Relaxed structures: R-3m RbNdS2(0001) on Pnma MgB4(100)

2 cells of RbNdS2(0001) on 1 of MgB4(100), with [11-20] along [010]; the film is strained by +4.3% and +1.7% in the plane and −2.6% along its normal. The learned potential PET-MAD placed the film on the substrate, for up to three pairs of terminations. DFT then relaxed up to 6 Å on each side of the interface, with the rest of the substrate held and the rest of the film rigid, and the same atoms of each slab alone.

The interface (64 B, 16 Mg, 6 Nd, 6 Rb and 12 S atoms), relaxed in r2SCAN+rVV10:
104
Lattice="4.3772 0 0 0 7.3931 0 0 0 57.6" pbc="T T F"
B 1.09 2.844 6.967
B 0.278 4.248 6.997
B 1.903 4.247 6.997
Mg 1.097 6.394 6.965
B 3.278 5.044 7.43
B 1.095 1.242 7.456
B 2.45 0.55 8.215
B 4.116 0.55 8.217
Mg 3.281 2.72 8.183
B 3.282 6.383 8.505
B 1.093 1.083 9.282
Mg 1.096 4.648 9.266
B 0.253 6.909 9.59
B 1.933 6.908 9.588
B 1.094 2.531 10.15
B 3.281 6.222 10.363
B 2.449 3.225 10.874
B 4.116 3.225 10.874
B 3.283 4.789 11.333
Mg 3.283 1.026 11.375
B 1.094 2.604 11.904
Mg 1.094 6.367 11.862
B 0.254 4.16 12.349
B 1.934 4.16 12.349
B 1.094 1.126 12.825
B 3.283 4.823 13.146
B 2.443 0.464 13.622
B 4.123 0.464 13.622
Mg 3.283 2.671 14.109
B 3.283 6.301 14.066
B 1.094 1.092 14.638
Mg 1.094 4.722 14.596
B 0.254 6.929 15.082
B 1.934 6.929 15.082
B 1.094 2.57 15.559
B 3.283 6.267 15.879
B 2.443 3.233 16.356
B 4.123 3.233 16.356
Mg 3.283 1.026 16.842
B 3.283 4.789 16.8
Mg 1.094 6.367 17.329
B 1.094 2.604 17.372
B 0.254 4.16 17.816
B 1.934 4.16 17.816
B 1.094 1.126 18.292
B 3.283 4.823 18.613
B 2.443 0.464 19.089
B 4.123 0.464 19.089
B 3.283 6.301 19.534
Mg 3.283 2.671 19.576
B 1.094 1.092 20.105
Mg 1.094 4.722 20.063
B 0.254 6.929 20.55
B 1.934 6.929 20.55
B 1.094 2.57 21.026
B 3.283 6.267 21.347
B 2.443 3.233 21.823
B 4.123 3.233 21.823
Mg 3.283 1.026 22.31
B 3.283 4.789 22.267
B 1.094 2.626 22.844
Mg 1.094 6.366 22.864
B 0.258 4.171 23.291
B 1.93 4.171 23.291
B 1.094 1.182 23.788
B 3.283 4.847 24.048
B 2.436 0.484 24.557
B 4.13 0.484 24.557
Mg 3.281 2.663 24.937
B 3.283 6.331 24.908
B 1.094 1.055 25.622
Mg 1.093 4.652 25.761
B 0.258 6.882 25.954
B 1.93 6.882 25.954
B 3.283 6.131 26.676
B 1.094 2.317 26.849
B 3.281 4.468 27.072
B 2.493 3.038 27.233
B 4.071 3.038 27.231
Mg 3.281 0.887 27.863
Rb 1.093 5.694 28.87
S 3.281 0.094 30.46
S 1.093 3.619 30.975
Nd 1.093 1.16 32.131
Nd 3.281 4.759 32.29
S 3.281 2.324 33.686
S 1.093 6.13 33.668
Rb 1.093 3.594 35.937
Rb 3.281 7.29 35.937
S 1.092 1.14 38.197
S 3.28 4.837 38.197
Nd 3.282 2.362 39.656
Nd 1.094 6.059 39.656
S 1.093 3.585 41.12
S 3.282 7.282 41.12
Rb 1.093 1.129 43.376
Rb 3.281 4.826 43.376
S 3.28 2.374 45.607
S 1.091 6.015 45.6
Nd 3.28 7.283 47.078
Nd 1.091 3.546 47.157
S 1.094 1.063 48.593
S 3.281 4.821 48.656
Rb 1.094 6.032 50.598

The strained slab of R-3m RbNdS2(0001) alone (6 Nd, 6 Rb and 12 S atoms), relaxed in r2SCAN+rVV10:
24
Lattice="4.3772 0 0 0 7.3931 0 0 0 35.84" pbc="T T F"
Rb 1.099 6.306 7.059
S 3.287 0.135 8.96
S 1.098 3.895 9.032
Nd 1.099 1.418 10.427
Nd 3.288 5.062 10.502
S 3.287 2.58 11.926
S 1.098 6.337 11.943
Rb 3.284 0.124 14.2
Rb 1.095 3.821 14.2
S 1.094 1.368 16.459
S 3.283 5.064 16.459
Nd 3.285 2.589 17.919
Nd 1.096 6.286 17.919
S 3.285 0.116 19.383
S 1.096 3.812 19.383
Rb 1.095 1.357 21.639
Rb 3.284 5.053 21.639
S 3.282 2.602 23.87
S 1.094 6.242 23.862
Nd 3.282 0.118 25.341
Nd 1.094 3.774 25.42
S 1.097 1.291 26.856
S 3.284 5.048 26.919
Rb 1.097 6.26 28.86
